Relaxed structures from a DFT study of these cases:
- RuO4 adsorbed on a full inhibitor layer of butanethiol (bound by BuSH → C4H9S* + ½ H2; 6.1 per nm²) on bare Cu(111)
- the reaction RuO4 → RuO3* + O* at a full inhibitor layer of butanethiol (bound by BuSH → C4H9S* + ½ H2; 6.1 per nm²) on bare Cu(111)
- the reaction [C4H8S]H* + RuO4 → [C4H8S]ORuO2(OH)* at a full inhibitor layer of butanethiol (bound by BuSH → C4H9S* + ½ H2; 6.1 per nm²) on bare Cu(111)
- RuO4 adsorbed on a full inhibitor layer of butanethiol (bound by BuSH → C4H9S* + ½ H2; 6.1 per nm²), less one molecule per cell, on bare Cu(111)

They can include metastable forms and reference structures, such as a clean host or a free molecule. Learned potentials proposed many of the starting structures, and made any amorphous part.

A slab (C36Cu108H81O4RuS9), relaxed in r2SCAN+rVV10 with the first 54 atoms held:
239
Lattice="13.0813 0 0 -6.5407 11.3288 0 0 0 30" pbc="T T F"
Cu 2.907 0 6
Cu 7.267 0 6
Cu 11.628 0 6
Cu 0.727 1.259 6
Cu 5.087 1.259 6
Cu 9.448 1.259 6
Cu -1.454 2.518 6
Cu 2.907 2.518 6
Cu 7.267 2.518 6
Cu 0.727 3.776 6
Cu 5.087 3.776 6
Cu 9.448 3.776 6
Cu -1.454 5.035 6
Cu 2.907 5.035 6
Cu 7.267 5.035 6
Cu -3.634 6.294 6
Cu 0.727 6.294 6
Cu 5.087 6.294 6
Cu -1.454 7.553 6
Cu 2.907 7.553 6
Cu 7.267 7.553 6
Cu -3.634 8.811 6
Cu 0.727 8.811 6
Cu 5.087 8.811 6
Cu -5.814 10.07 6
Cu -1.453 10.07 6
Cu 2.907 10.07 6
Cu 1.454 0 8.056
Cu 5.814 0 8.056
Cu 10.174 0 8.056
Cu -0.727 1.259 8.056
Cu 3.634 1.259 8.056
Cu 7.994 1.259 8.056
Cu 1.454 2.518 8.056
Cu 5.814 2.518 8.056
Cu 10.174 2.518 8.056
Cu -0.727 3.776 8.056
Cu 3.634 3.776 8.056
Cu 7.994 3.776 8.056
Cu -2.907 5.035 8.056
Cu 1.454 5.035 8.056
Cu 5.814 5.035 8.056
Cu -0.727 6.294 8.056
Cu 3.634 6.294 8.056
Cu 7.994 6.294 8.056
Cu -2.907 7.553 8.056
Cu 1.454 7.553 8.056
Cu 5.814 7.553 8.056
Cu -5.087 8.811 8.056
Cu -0.727 8.811 8.056
Cu 3.634 8.811 8.056
Cu -2.907 10.07 8.056
Cu 1.454 10.07 8.056
Cu 5.814 10.07 8.056
Cu 2.168 1.252 10.128
Cu 6.526 1.252 10.131
Cu 10.887 1.251 10.135
Cu -0.004 2.518 10.093
Cu 4.358 2.521 10.093
Cu 8.718 2.518 10.095
Cu 2.178 3.76 10.094
Cu 6.539 3.759 10.095
Cu 10.9 3.758 10.098
Cu -0.016 5.028 10.134
Cu 4.347 5.029 10.134
Cu 8.708 5.027 10.131
Cu -2.184 6.294 10.094
Cu 2.176 6.295 10.094
Cu 6.537 6.295 10.095
Cu -0.001 7.535 10.095
Cu 4.359 7.535 10.096
Cu 8.719 7.535 10.095
Cu -2.195 8.804 10.131
Cu 2.166 8.804 10.132
Cu 6.526 8.804 10.134
Cu -4.365 10.071 10.094
Cu -0.003 10.071 10.093
Cu 4.357 10.072 10.095
Cu -2.18 11.311 10.094
Cu 2.179 11.312 10.095
Cu 6.539 11.31 10.096
Cu 0.74 1.254 12.142
Cu 5.091 1.256 12.144
Cu 9.456 1.255 12.148
Cu 2.915 2.565 12.145
Cu 7.273 2.562 12.147
Cu 0.731 3.721 12.143
Cu 5.094 3.724 12.149
Cu 9.454 3.722 12.148
Cu 2.915 5.032 12.145
Cu 7.277 5.032 12.146
Cu -3.627 6.339 12.147
Cu 0.732 6.338 12.149
Cu -1.448 7.497 12.143
Cu 2.912 7.498 12.145
Cu 7.273 7.5 12.149
Cu -3.626 8.807 12.146
Cu 0.733 8.808 12.146
Cu 5.093 8.808 12.148
Cu -1.446 10.115 12.149
Cu 2.913 10.116 12.149
Cu -3.626 11.273 12.141
Cu 0.732 11.276 12.143
Cu -1.446 2.561 12.153
Cu -1.451 5.031 12.153
Cu 5.095 6.337 12.153
Cu -5.807 10.113 12.151
Cu 5.095 11.276 12.15
S 3.559 1.252 13.9
S 7.936 1.255 13.903
S 12.325 1.257 13.902
S 1.398 5.026 13.898
S 5.772 5.023 13.907
S 10.101 5.026 13.912
S -0.789 8.805 13.904
S 3.572 8.803 13.905
S 7.945 8.802 13.908
H 5.359 0.364 15.225
H 5.349 2.135 15.241
H 3.19 5.909 15.236
H 1.02 0.411 15.286
H 9.719 0.378 15.261
C 4.723 1.245 15.341
H 9.714 2.149 15.252
H 0.971 2.182 15.295
H -1.204 4.117 15.257
H 3.153 4.138 15.283
H 7.527 4.131 15.288
H -1.19 5.888 15.267
H 7.525 5.902 15.294
H -3.378 7.899 15.277
H 5.341 7.898 15.261
H 1.008 7.955 15.259
H -3.355 9.67 15.268
H 0.972 9.726 15.254
H 5.363 9.669 15.257
C 0.362 1.278 15.382
C 9.084 1.262 15.358
C -1.83 5.007 15.366
C 2.539 5.039 15.358
C 6.892 5.016 15.384
C -3.999 8.793 15.371
C 0.357 8.828 15.358
C 4.719 8.792 15.36
C 3.942 1.227 16.64
C 8.284 1.266 16.646
C 1.734 5.092 16.64
H 1.088 5.979 16.626
C -0.438 8.815 16.649
C 3.922 8.805 16.65
H 3.283 0.351 16.66
H 7.622 0.393 16.666
H 11.987 0.353 16.655
C -0.458 1.246 16.656
H -1.143 2.102 16.672
H 3.281 2.102 16.685
H 7.625 2.142 16.664
H 5.423 4.135 16.682
H 9.792 4.138 16.68
H 1.058 4.23 16.686
C -2.619 5.006 16.661
C 6.081 5.012 16.665
H -3.269 5.888 16.695
H 5.418 5.886 16.681
H -1.07 7.919 16.681
H 3.248 7.941 16.67
H 7.61 7.946 16.687
C -4.799 8.812 16.66
H -5.445 9.697 16.676
H -1.126 9.669 16.662
H 3.278 9.691 16.671
H 5.52 0.344 17.81
H 5.501 2.092 17.847
H 3.311 5.96 17.821
H 1.083 9.754 17.848
H 1.105 0.41 17.88
H 9.833 0.392 17.859
C 4.85 1.21 17.866
C 0.403 1.251 17.917
C 9.172 1.265 17.887
H 9.835 2.138 17.859
H 1.023 2.155 17.935
H -1.069 4.101 17.853
H 7.63 4.147 17.885
H 3.229 4.217 17.924
C -1.718 4.984 17.893
C 6.962 5.016 17.912
C 2.609 5.121 17.89
H -1.043 5.847 17.863
H 7.618 5.894 17.888
H -3.263 7.919 17.877
H 5.454 7.899 17.863
H 1.15 8.009 17.856
C -3.906 8.807 17.898
C 4.814 8.788 17.889
C 0.456 8.856 17.884
H 5.495 9.646 17.856
H -3.228 9.666 17.857
H 3.428 0.288 19.225
H 12.012 0.284 19.183
C -0.431 1.172 19.189
C 4.058 1.178 19.163
C 8.375 1.267 19.185
H 3.401 2.048 19.241
C -2.498 4.987 19.2
C 6.155 5.008 19.204
C 1.79 5.232 19.167
H 1.181 6.141 19.17
C -4.699 8.841 19.198
C -0.336 8.83 19.184
C 4.016 8.812 19.186
H 3.385 9.703 19.245
H 7.733 0.385 19.256
H -1.079 2.046 19.293
H 7.729 2.146 19.252
H 5.513 4.125 19.274
H 9.919 4.12 19.264
H 1.108 4.385 19.276
H -3.121 5.882 19.286
H 5.506 5.885 19.272
H -0.949 7.926 19.254
H 3.361 7.94 19.264
H 7.719 7.975 19.279
H -5.319 9.739 19.261
H -1.01 9.688 19.255
H 4.708 1.189 20.039
H 2.43 5.247 20.049
H 0.204 1.122 20.075
H 9.034 1.271 20.054
H -1.828 4.956 20.061
H 6.807 5.01 20.08
H -4.039 8.839 20.067
H 4.674 8.813 20.057
H 0.324 8.85 20.053
O 3.371 3.47 21.499
O 2.074 1.016 21.609
O 0.598 3.357 21.572
Ru 2.032 2.634 22.143
O 2.075 2.69 23.836

A slab (C36Cu108H81O4RuS9), relaxed in r2SCAN+rVV10 with the first 54 atoms held:
239
Lattice="13.0813 0 0 -6.5407 11.3288 0 0 0 30" pbc="T T F"
Cu 2.907 0 6
Cu 7.267 0 6
Cu 11.628 0 6
Cu 0.727 1.259 6
Cu 5.087 1.259 6
Cu 9.448 1.259 6
Cu -1.454 2.518 6
Cu 2.907 2.518 6
Cu 7.267 2.518 6
Cu 0.727 3.776 6
Cu 5.087 3.776 6
Cu 9.448 3.776 6
Cu -1.454 5.035 6
Cu 2.907 5.035 6
Cu 7.267 5.035 6
Cu -3.634 6.294 6
Cu 0.727 6.294 6
Cu 5.087 6.294 6
Cu -1.454 7.553 6
Cu 2.907 7.553 6
Cu 7.267 7.553 6
Cu -3.634 8.811 6
Cu 0.727 8.811 6
Cu 5.087 8.811 6
Cu -5.814 10.07 6
Cu -1.453 10.07 6
Cu 2.907 10.07 6
Cu 1.454 0 8.056
Cu 5.814 0 8.056
Cu 10.174 0 8.056
Cu -0.727 1.259 8.056
Cu 3.634 1.259 8.056
Cu 7.994 1.259 8.056
Cu 1.454 2.518 8.056
Cu 5.814 2.518 8.056
Cu 10.174 2.518 8.056
Cu -0.727 3.776 8.056
Cu 3.634 3.776 8.056
Cu 7.994 3.776 8.056
Cu -2.907 5.035 8.056
Cu 1.454 5.035 8.056
Cu 5.814 5.035 8.056
Cu -0.727 6.294 8.056
Cu 3.634 6.294 8.056
Cu 7.994 6.294 8.056
Cu -2.907 7.553 8.056
Cu 1.454 7.553 8.056
Cu 5.814 7.553 8.056
Cu -5.087 8.811 8.056
Cu -0.727 8.811 8.056
Cu 3.634 8.811 8.056
Cu -2.907 10.07 8.056
Cu 1.454 10.07 8.056
Cu 5.814 10.07 8.056
Cu 2.167 1.249 10.13
Cu 6.528 1.249 10.13
Cu 10.889 1.25 10.131
Cu -0.002 2.517 10.092
Cu 4.359 2.517 10.091
Cu 8.719 2.517 10.092
Cu 2.18 3.758 10.093
Cu 6.54 3.757 10.091
Cu 10.901 3.757 10.093
Cu -0.012 5.026 10.131
Cu 4.347 5.026 10.13
Cu 8.709 5.025 10.129
Cu -2.181 6.293 10.092
Cu 2.179 6.293 10.092
Cu 6.539 6.293 10.089
Cu 0 7.533 10.093
Cu 4.36 7.535 10.092
Cu 8.721 7.533 10.092
Cu -2.192 8.801 10.129
Cu 2.168 8.802 10.13
Cu 6.528 8.802 10.128
Cu -4.362 10.07 10.09
Cu -0.001 10.069 10.091
Cu 4.359 10.07 10.092
Cu -2.18 11.31 10.092
Cu 2.18 11.31 10.092
Cu 6.54 11.311 10.093
Cu 0.735 1.253 12.145
Cu 5.095 1.252 12.143
Cu 9.455 1.253 12.143
Cu -1.444 2.559 12.145
Cu 2.917 2.56 12.142
Cu 7.277 2.559 12.144
Cu 0.737 3.72 12.143
Cu 5.096 3.719 12.141
Cu 9.457 3.721 12.143
Cu -1.443 5.028 12.144
Cu 2.914 5.028 12.145
Cu 7.276 5.028 12.139
Cu -3.624 6.333 12.144
Cu 0.737 6.334 12.147
Cu 5.096 6.336 12.141
Cu -1.445 7.495 12.142
Cu 2.915 7.496 12.142
Cu 7.277 7.493 12.138
Cu -3.627 8.804 12.141
Cu 0.735 8.804 12.143
Cu 5.099 8.805 12.143
Cu -5.804 10.114 12.14
Cu -1.445 10.111 12.142
Cu 2.916 10.112 12.144
Cu -3.625 11.272 12.141
Cu 0.735 11.272 12.141
Cu 5.095 11.274 12.144
S 3.57 1.248 13.899
S 7.932 1.251 13.9
S 12.298 1.251 13.902
S 1.394 5.028 13.907
S 5.757 5.025 13.893
S 10.127 5.027 13.902
S -0.787 8.801 13.897
S 3.585 8.799 13.896
S 7.922 8.802 13.893
H 7.549 4.129 15.224
H -3.372 7.925 15.243
H -3.381 9.697 15.24
H 5.327 0.331 15.26
H 0.991 0.363 15.263
H 9.725 0.392 15.256
H 0.986 2.135 15.272
H 5.365 2.102 15.252
H 9.695 2.164 15.257
H -1.185 4.149 15.275
H 3.191 4.175 15.262
C 6.908 5.006 15.346
H -1.186 5.921 15.264
H 3.161 5.947 15.254
H 7.53 5.901 15.26
H 0.986 7.907 15.256
H 5.316 7.881 15.293
C -4.009 8.808 15.345
H 0.984 9.679 15.266
H 5.367 9.652 15.268
C 0.356 1.246 15.367
C 4.714 1.23 15.357
C 9.077 1.267 15.357
C -1.819 5.035 15.368
C 2.544 5.05 15.362
C 0.352 8.792 15.36
C 4.709 8.786 15.373
C 3.918 1.253 16.648
C 8.282 1.253 16.648
H 5.464 4.087 16.639
C 6.116 4.969 16.637
C -4.799 8.806 16.638
C -0.45 8.785 16.646
C 3.89 8.83 16.648
H 3.255 9.724 16.64
H 3.231 0.4 16.67
H 7.643 0.362 16.675
H 11.981 0.36 16.672
C -0.443 1.237 16.656
H -1.104 2.111 16.684
H 7.602 2.112 16.668
H 3.289 2.151 16.675
H 1.126 4.148 16.701
H 9.799 4.168 16.678
C -2.621 5.042 16.656
C 1.759 5.043 16.66
H 5.449 5.838 16.684
H -3.279 5.919 16.674
H 1.074 5.899 16.679
H -1.105 7.906 16.665
H 7.633 7.922 16.672
H 3.206 7.975 16.674
H -5.47 9.673 16.659
H -1.115 9.656 16.668
H 5.443 0.322 17.849
H 9.864 0.425 17.849
H 5.511 2.067 17.845
H 7.698 4.094 17.807
H 3.3 5.981 17.837
H -3.225 7.961 17.838
H -3.25 9.71 17.83
H 1.114 0.356 17.853
C 0.451 1.228 17.893
C 4.817 1.221 17.882
C 9.179 1.278 17.883
H 1.111 2.104 17.868
H 9.814 2.171 17.85
H -1.071 4.167 17.87
H 3.359 4.236 17.854
C 7.011 4.946 17.873
C -1.731 5.043 17.897
C 2.669 5.086 17.885
H 7.645 5.84 17.879
H -1.067 5.915 17.865
H 1.104 7.916 17.856
H 5.378 7.931 17.928
C -3.898 8.826 17.869
C 0.441 8.788 17.885
C 4.755 8.834 17.906
H 1.101 9.662 17.853
H 5.455 9.676 17.861
C -0.34 1.213 19.194
C 4.03 1.256 19.185
C 8.39 1.255 19.185
H 5.598 3.968 19.202
C 6.212 4.873 19.165
C -2.529 5.05 19.194
C 1.898 5.075 19.199
H 7.756 7.929 19.231
C -4.694 8.818 19.165
C -0.351 8.788 19.186
C 3.926 8.92 19.181
H -5.348 9.689 19.24
H 3.282 9.804 19.171
H 12.105 0.327 19.262
H 3.353 0.401 19.263
H 7.765 0.36 19.252
H -0.986 2.092 19.273
H 7.731 2.124 19.265
H 3.422 2.163 19.253
H 1.297 4.166 19.297
H 9.909 4.168 19.268
H 5.538 5.727 19.264
H -3.176 5.929 19.265
H 1.216 5.927 19.263
H -0.995 7.907 19.259
H 3.284 8.043 19.296
H -0.995 9.669 19.257
H 6.867 4.876 20.038
H -4.043 8.814 20.041
H 0.323 1.205 20.061
H 4.694 1.236 20.05
H 9.055 1.261 20.051
H -1.871 5.053 20.065
H 2.576 5.128 20.053
H 0.313 8.788 20.052
H 4.564 8.982 20.063
O 4.94 6.735 21.515
O 7.71 6.625 21.605
O 6.407 9.077 21.63
Ru 6.336 7.462 22.168
O 6.279 7.412 23.86

A slab (C36Cu108H81S9), relaxed in r2SCAN+rVV10 with the first 54 atoms held:
234
Lattice="13.0813 0 0 -6.5407 11.3288 0 0 0 27.5" pbc="T T F"
Cu 2.907 0 6
Cu 7.267 0 6
Cu 11.628 0 6
Cu 0.727 1.259 6
Cu 5.087 1.259 6
Cu 9.448 1.259 6
Cu -1.454 2.518 6
Cu 2.907 2.518 6
Cu 7.267 2.518 6
Cu 0.727 3.776 6
Cu 5.087 3.776 6
Cu 9.448 3.776 6
Cu -1.454 5.035 6
Cu 2.907 5.035 6
Cu 7.267 5.035 6
Cu -3.634 6.294 6
Cu 0.727 6.294 6
Cu 5.087 6.294 6
Cu -1.454 7.553 6
Cu 2.907 7.553 6
Cu 7.267 7.553 6
Cu -3.634 8.811 6
Cu 0.727 8.811 6
Cu 5.087 8.811 6
Cu -5.814 10.07 6
Cu -1.453 10.07 6
Cu 2.907 10.07 6
Cu 1.454 0 8.055
Cu 5.814 0 8.055
Cu 10.174 0 8.055
Cu -0.727 1.259 8.055
Cu 3.634 1.259 8.055
Cu 7.994 1.259 8.055
Cu 1.454 2.518 8.055
Cu 5.814 2.518 8.055
Cu 10.174 2.518 8.055
Cu -0.727 3.776 8.055
Cu 3.634 3.776 8.055
Cu 7.994 3.776 8.055
Cu -2.907 5.035 8.055
Cu 1.454 5.035 8.055
Cu 5.814 5.035 8.055
Cu -0.727 6.294 8.055
Cu 3.634 6.294 8.055
Cu 7.994 6.294 8.055
Cu -2.907 7.553 8.055
Cu 1.454 7.553 8.055
Cu 5.814 7.553 8.055
Cu -5.087 8.811 8.055
Cu -0.727 8.811 8.055
Cu 3.634 8.811 8.055
Cu -2.907 10.07 8.055
Cu 1.454 10.07 8.055
Cu 5.814 10.07 8.055
Cu 10.894 1.247 10.13
Cu 2.157 1.254 10.133
Cu 6.542 1.254 10.099
Cu -0.005 2.519 10.091
Cu 4.36 2.499 10.092
Cu 8.723 2.51 10.12
Cu 2.168 3.751 10.078
Cu 6.556 3.755 10.113
Cu 10.892 3.755 10.096
Cu -0.035 5.016 10.11
Cu 4.359 5.027 10.103
Cu 8.716 5.028 10.13
Cu -2.178 6.307 10.088
Cu 2.173 6.272 10.096
Cu 6.543 6.3 10.127
Cu -0.004 7.541 10.097
Cu 4.36 7.531 10.119
Cu 8.714 7.536 10.102
Cu -2.188 8.802 10.134
Cu 2.162 8.8 10.101
Cu 6.542 8.805 10.115
Cu -4.361 10.087 10.096
Cu -0.002 10.054 10.107
Cu 4.364 10.066 10.102
Cu -2.188 11.306 10.082
Cu 2.191 11.302 10.111
Cu 6.541 11.303 10.107
Cu 5.113 1.236 12.113
Cu 2.917 2.512 12.136
Cu -1.441 2.565 12.14
Cu 5.083 3.696 12.094
Cu 2.908 5.004 12.121
Cu -1.497 5.051 12.14
Cu 0.685 6.258 12.106
Cu -3.613 6.377 12.137
Cu 2.826 7.462 12.112
Cu -3.632 8.849 12.12
Cu 5.16 8.81 12.112
Cu 0.732 11.267 12.102
Cu 2.875 0.052 12.175
Cu 9.489 1.217 12.165
Cu 0.703 1.281 12.16
Cu 7.276 2.507 12.199
Cu 9.461 3.712 12.159
Cu 0.67 3.814 12.156
Cu 7.314 5.028 12.152
Cu 5.076 6.301 12.183
Cu 7.309 7.531 12.194
Cu -1.481 7.586 12.199
Cu 0.725 8.826 12.181
Cu 2.918 10.032 12.168
Cu -5.758 10.11 12.174
Cu -1.45 10.078 12.165
Cu 5.11 11.267 12.152
S 3.754 8.667 13.834
S 12.165 1.231 13.947
S 2.082 3.847 13.925
S 5.882 5.011 13.891
S 9.965 5.044 13.923
S 4.284 0.207 13.965
S 8.111 1.275 13.955
S -0.079 7.704 13.974
S 7.376 8.845 14.048
H 4.242 2.439 14.922
H -1.015 5.522 15.03
H 1.767 5.979 15.016
H -3.699 7.923 15.043
H -3.7 9.7 15.087
H 0.833 0.111 15.163
H 1.034 1.881 15.203
H 9.86 2.304 15.248
H -1.489 3.821 15.202
C 2.382 5.105 15.247
H 3.435 5.391 15.174
H 4.415 10.49 15.22
C 0.318 1.063 15.319
C 4.664 1.488 15.253
H 5.754 1.572 15.263
C -1.851 4.853 15.258
H 7.627 5.811 15.339
C -4.308 8.807 15.253
H -1.539 9.152 15.252
C 8.789 2.178 15.423
H 8.315 3.163 15.42
C 3.746 9.644 15.392
C 6.541 5.749 15.452
H 6.134 6.762 15.489
C -0.73 8.475 15.529
H 2.731 10.022 15.498
H 0.64 10.09 15.674
H -1.139 7.645 16.111
H 1.259 8.577 16.329
C 0.368 9.213 16.273
H 3.671 7.812 16.518
H 5.243 8.598 16.513
C 4.107 1.027 16.585
H 3.014 1.069 16.555
H 6.528 3.907 16.566
H 0.986 4.189 16.59
C 2.038 4.498 16.592
C -2.496 5.171 16.595
H -2.878 6.199 16.577
C 4.166 8.789 16.576
H 12.005 0.263 16.741
H 9.051 0.458 16.679
C -0.402 1.121 16.656
C 8.514 1.411 16.702
H -1.04 2.013 16.683
H 2.624 3.583 16.736
H 9.71 4.53 16.736
H 5.043 4.823 16.675
C 6.133 4.925 16.657
C -4.88 8.782 16.663
H -2.175 11.302 16.716
H 7.449 1.159 16.758
H 7.651 7.849 16.815
H 7.465 9.589 16.767
H -0.67 5.645 17.628
H 1.689 6.36 17.607
H -3.046 8.168 17.617
H -3.323 9.895 17.636
H -1.032 10.099 17.65
H 4.345 2.866 17.689
H 3.335 5.78 17.732
C -0.038 9.647 17.684
H 1.209 0.274 17.809
C 4.634 1.816 17.779
H 5.73 1.809 17.758
H 1.19 2.025 17.783
H -1.156 3.973 17.775
C -1.543 4.998 17.771
C 2.289 5.454 17.752
C -3.822 8.929 17.751
C 0.544 1.143 17.852
C 8.919 2.191 17.949
H 9.989 2.423 17.897
C 3.825 9.444 17.912
H 4.216 10.467 17.93
H 8.399 3.156 17.955
C 6.606 5.555 17.965
H 7.701 5.635 17.954
H 6.226 6.581 18.021
H 2.738 9.54 17.995
H 0.638 10.44 18.019
H -0.686 7.699 18.41
C -0.036 8.523 18.712
H 0.97 8.117 18.849
C 4.151 1.259 19.112
C 1.972 4.827 19.103
C -2.209 5.303 19.106
H -2.601 6.323 19.127
H 3.989 7.648 19.119
H 5.462 8.617 19.069
C 4.371 8.672 19.106
C -0.2 1.156 19.182
H 3.06 1.26 19.17
C 8.62 1.442 19.241
H -0.873 2.016 19.249
H 6.523 3.757 19.186
H 0.928 4.506 19.153
C 6.155 4.786 19.201
C -4.412 8.825 19.151
H 4.485 0.227 19.251
H 12.276 0.254 19.303
H 9.151 0.487 19.274
H 7.551 1.228 19.332
H 2.593 3.943 19.277
H 10.032 4.626 19.285
H 5.064 4.742 19.257
H 8.186 7.857 19.304
H -5.167 9.601 19.314
H -0.386 8.875 19.685
H -1.511 5.199 19.939
H 2.148 5.525 19.925
H -3.645 8.942 19.921
H 0.49 1.208 20.027
H 4.531 1.847 19.951
H 8.919 2.021 20.117
H 6.518 5.258 20.116
H 4.093 9.145 20.051

A slab (C36Cu108H81O4RuS9), relaxed in r2SCAN+rVV10 with the first 54 atoms held:
239
Lattice="13.0813 0 0 -6.5407 11.3288 0 0 0 30" pbc="T T F"
Cu 2.907 0 6
Cu 7.267 0 6
Cu 11.628 0 6
Cu 0.727 1.259 6
Cu 5.087 1.259 6
Cu 9.448 1.259 6
Cu -1.454 2.518 6
Cu 2.907 2.518 6
Cu 7.267 2.518 6
Cu 0.727 3.776 6
Cu 5.087 3.776 6
Cu 9.448 3.776 6
Cu -1.454 5.035 6
Cu 2.907 5.035 6
Cu 7.267 5.035 6
Cu -3.634 6.294 6
Cu 0.727 6.294 6
Cu 5.087 6.294 6
Cu -1.454 7.553 6
Cu 2.907 7.553 6
Cu 7.267 7.553 6
Cu -3.634 8.811 6
Cu 0.727 8.811 6
Cu 5.087 8.811 6
Cu -5.814 10.07 6
Cu -1.453 10.07 6
Cu 2.907 10.07 6
Cu 1.454 0 8.056
Cu 5.814 0 8.056
Cu 10.174 0 8.056
Cu -0.727 1.259 8.056
Cu 3.634 1.259 8.056
Cu 7.994 1.259 8.056
Cu 1.454 2.518 8.056
Cu 5.814 2.518 8.056
Cu 10.174 2.518 8.056
Cu -0.727 3.776 8.056
Cu 3.634 3.776 8.056
Cu 7.994 3.776 8.056
Cu -2.907 5.035 8.056
Cu 1.454 5.035 8.056
Cu 5.814 5.035 8.056
Cu -0.727 6.294 8.056
Cu 3.634 6.294 8.056
Cu 7.994 6.294 8.056
Cu -2.907 7.553 8.056
Cu 1.454 7.553 8.056
Cu 5.814 7.553 8.056
Cu -5.087 8.811 8.056
Cu -0.727 8.811 8.056
Cu 3.634 8.811 8.056
Cu -2.907 10.07 8.056
Cu 1.454 10.07 8.056
Cu 5.814 10.07 8.056
Cu 6.563 1.238 10.133
Cu 2.155 1.263 10.109
Cu 10.888 1.253 10.122
Cu -0.005 2.538 10.11
Cu 4.357 2.509 10.095
Cu 8.728 2.514 10.11
Cu 6.549 3.755 10.116
Cu 10.876 3.763 10.094
Cu -0.002 5 10.105
Cu 4.353 5.024 10.094
Cu 8.698 5.026 10.128
Cu -2.191 6.296 10.078
Cu 2.183 6.274 10.104
Cu 6.549 6.295 10.11
Cu -4.348 7.542 10.129
Cu -0.003 7.542 10.079
Cu 4.369 7.532 10.104
Cu -2.209 8.811 10.118
Cu 2.178 8.797 10.073
Cu 6.547 8.802 10.106
Cu -4.353 10.062 10.103
Cu -0.016 10.074 10.122
Cu 4.367 10.07 10.096
Cu -2.186 11.325 10.083
Cu 2.182 11.289 10.137
Cu 6.542 11.319 10.09
Cu 2.159 3.74 10.152
Cu 2.839 0.014 12.095
Cu 0.703 1.319 12.142
Cu 5.165 1.252 12.115
Cu -1.462 2.592 12.127
Cu 5.082 3.719 12.106
Cu -1.526 5.041 12.089
Cu 2.948 4.996 12.139
Cu 0.729 6.34 12.11
Cu -1.481 7.55 12.112
Cu 2.853 7.48 12.11
Cu 0.754 8.767 12.08
Cu 5.182 8.828 12.115
Cu -1.532 10.122 12.137
Cu -5.8 10.159 12.129
Cu 5.096 11.288 12.132
Cu 9.461 1.21 12.16
Cu 2.938 2.452 12.218
Cu 7.283 2.558 12.166
Cu 9.449 3.747 12.185
Cu 7.258 5.04 12.175
Cu -3.633 6.306 12.165
Cu 5.076 6.329 12.15
Cu 7.292 7.506 12.157
Cu 2.982 9.996 12.169
Cu 0.743 11.204 12.239
Cu -3.676 8.826 12.282
Cu 0.738 3.791 12.488
O -0.183 5.292 13.332
O -1.855 8.766 13.577
O 0.737 9.682 13.782
S 3.989 0.846 13.94
S 12.217 1.295 13.875
S 8.047 1.392 13.932
S 5.813 5.142 13.916
S 3.855 8.505 13.866
S 7.684 8.921 13.944
S 9.372 5.065 14.035
S 2.436 3.9 14.062
H 1.496 6.002 14.789
H -1.6 5.874 14.932
Ru -0.396 8.704 14.853
H 9.721 2.675 15.078
H 4.628 2.866 15.096
H 0.933 2.131 15.215
C 2.214 5.311 15.221
H 2.755 10.209 15.168
H -1.876 4.193 15.328
C -2.355 5.176 15.281
H 3.195 5.793 15.275
H 5.942 7.062 15.326
C 3.673 9.634 15.314
H -3.817 10.143 15.283
H 4.54 10.299 15.265
H 0.778 0.366 15.355
C 0.228 1.31 15.366
C 4.594 1.816 15.394
C 9.092 1.839 15.381
C 6.327 6.046 15.44
H 7.42 6.073 15.425
H -3.548 8.404 15.398
C -4.314 9.18 15.422
H 5.61 1.443 15.541
H 9.73 0.974 15.562
O 0.013 7.244 15.613
H 2.718 1.933 16.423
H 7.727 3.123 16.405
H -1.173 2.423 16.543
H 0.702 4.468 16.479
H -3.366 6.59 16.546
H 4.387 8.015 16.534
S -1.128 9.935 16.518
C -0.604 1.49 16.621
C 3.734 1.585 16.618
C 8.25 2.179 16.592
C 1.746 4.792 16.57
H 4.693 5.344 16.645
C -2.942 5.582 16.622
C 3.641 8.815 16.593
H 7.087 9.833 16.601
H 11.737 0.687 16.696
H 7.476 1.417 16.738
H 6.099 4.306 16.681
C 5.788 5.355 16.678
H 2.668 8.321 16.675
C -5.162 9.121 16.681
H 3.674 0.513 16.812
H 2.331 3.906 16.837
H 7.465 8.131 16.755
H 9.305 4.919 16.886
H 1.093 10.556 17.264
H -1.096 6.264 17.466
H 1.222 6.659 17.493
H 9.939 2.965 17.676
H 4.198 3.37 17.736
C -1.892 5.561 17.728
C 1.876 5.809 17.7
H 2.899 6.201 17.714
C 0.265 9.995 17.706
C 4.311 2.288 17.845
H 0.931 2.372 17.828
H -1.425 4.568 17.757
C 3.918 9.655 17.835
H 4.925 10.08 17.759
H 0.882 0.625 17.918
C 0.249 1.519 17.884
H 5.392 2.11 17.88
C 9.101 2.283 17.854
H 6.006 7.096 17.915
H 0.601 8.967 17.873
H -3.945 10.414 17.898
H 3.228 10.506 17.865
C 6.25 6.031 17.966
H 7.344 5.978 18.032
H -3.507 8.733 17.999
C -4.368 9.407 17.953
H 9.551 1.307 18.062
H 6.007 0.325 18.807
H 7.935 3.775 18.897
C -0.211 10.628 19.005
C 8.304 2.759 19.057
H 0.535 4.793 19.073
C 1.547 5.204 19.059
C -2.471 5.894 19.096
H -2.925 6.889 19.097
C 3.8 8.853 19.123
H 11.816 0.768 19.249
C -0.58 1.615 19.157
C 3.676 1.838 19.155
H 2.61 2.071 19.181
H 7.437 2.118 19.234
H -1.183 2.528 19.168
C 5.618 5.432 19.216
H 4.53 5.54 19.195
H 4.541 8.052 19.156
H 2.814 8.39 19.205
C -5.214 9.27 19.212
H 6.99 9.923 19.174
H 3.779 0.759 19.293
H 2.236 4.391 19.304
H 5.837 4.366 19.302
H 7.51 8.246 19.34
H 9.835 5.179 19.382
H -1.1 10.092 19.357
H 1.742 11.151 19.75
H -1.702 5.881 19.871
H 1.616 5.947 19.857
H 0.057 1.627 20.044
H 4.143 2.331 20.012
H 8.908 2.762 19.968
H 3.95 9.481 20.004
H 5.984 5.923 20.12
H -4.643 9.537 20.105
C 0.844 10.632 20.106
H 1.149 9.604 20.319
H 6.589 1.003 21.196
C 0.335 11.294 21.379
H -0.547 10.773 21.761
H 1.093 11.29 22.164
